Relaxed crystal structures

WOF3 (P212121), relaxed in r2SCAN+U:
{"group": "P2_12_12_1", "cell": {"a": 5.103, "b": 5.555, "c": 9.226}, "sites": [["W", "4a", 0.1521, 0.1272, 0.1424], ["O", "4a", 0.0152, 0.3785, 0.2418], ["F", "4a", 0.0286, 0.8982, 0.7407], ["F", "4a", 0.1712, 0.6448, 0.4978], ["F", "4a", 0.2394, 0.1052, 0.5097]]}

WOF2 (I4/mcm), relaxed in r2SCAN+U:
{"group": "I4/mcm", "cell": {"a": 5.594, "c": 7.606}, "sites": [["W", "4c", 0, 0, 0], ["O", "4a", 0, 0, 0.25], ["F", "8h", 0.1772, 0.6772, 0]]}

TaWO2F4 (I4/m), relaxed in r2SCAN+U:
{"group": "I4/m", "cell": {"a": 5.705, "c": 7.77}, "sites": [["W", "2a", 0, 0, 0], ["Ta", "2b", 0, 0, 0.5], ["O", "4e", 0, 0, 0.2606], ["F", "8h", 0.2105, 0.3034, 0]]}

MgWOF5 (P4), relaxed in r2SCAN+U:
{"group": "P4", "cell": {"a": 5.474, "c": 3.831}, "sites": [["W", "1a", 0, 0, 0.03], ["O", "1a", 0, 0, 0.4856], ["Mg", "1b", 0.5, 0.5, -0.0425], ["F", "1b", 0.5, 0.5, 0.4582], ["F", "4d", 0.1891, 0.2971, -0.0378]]}

WOF2 (I4/m), relaxed in r2SCAN+U:
{"group": "I4/m", "cell": {"a": 5.628, "c": 7.672}, "sites": [["W", "2a", 0, 0, 0], ["W", "2b", 0, 0, 0.5], ["O", "4e", 0, 0, 0.2617], ["F", "8h", 0.1882, 0.3189, 0]]}

AlWOF5 (I4/m), relaxed in r2SCAN+U:
{"group": "I4/m", "cell": {"a": 7.502, "c": 7.536}, "sites": [["W", "2a", 0, 0, 0], ["W", "2b", 0, 0, 0.5], ["Al", "4c", 0, 0.5, 0], ["O", "4e", 0, 0, 0.2594], ["F", "4d", 0, 0.5, 0.25], ["F", "8h", 0.2708, 0.0589, 0], ["F", "8h", 0.7662, 0.559, 0]]}

ScWOF5 (I4/m), relaxed in r2SCAN+U:
{"group": "I4/m", "cell": {"a": 8.006, "c": 7.828}, "sites": [["W", "2a", 0, 0, 0], ["W", "2b", 0, 0, 0.5], ["Sc", "4c", 0, 0.5, 0], ["O", "4e", 0, 0, 0.2648], ["F", "4d", 0, 0.5, 0.25], ["F", "8h", 0.2546, 0.0468, 0], ["F", "8h", 0.7496, 0.5463, 0]]}

LiWOF4 (P4/n), relaxed in r2SCAN+U:
{"group": "P4/n", "origin": 2, "cell": {"a": 6.76, "c": 3.902}, "sites": [["W", "2c", 0.25, 0.25, 0.1728], ["O", "2c", 0.25, 0.25, 0.7272], ["Li", "2b", 0.25, 0.75, 0.5], ["F", "8g", 0.3208, 0.5249, 0.2534]]}
